Relaxed structures: Cr6N

In Cr6N, every Cr atom was replaced by Co, Ni or Zn. Each began in the structure of Cr6N, and the atoms and the lattice relaxed within its symmetry.

Zn6N (P-31m), held on the lattice of Cr6N, relaxed in PBEsol (VASP):
{"group": "P-31m", "cell": {"a": 4.485, "c": 4.229}, "sites": [["N", "1a", 0, 0, 0], ["Zn", "6k", 0, 0.3561, 0.2631]]}
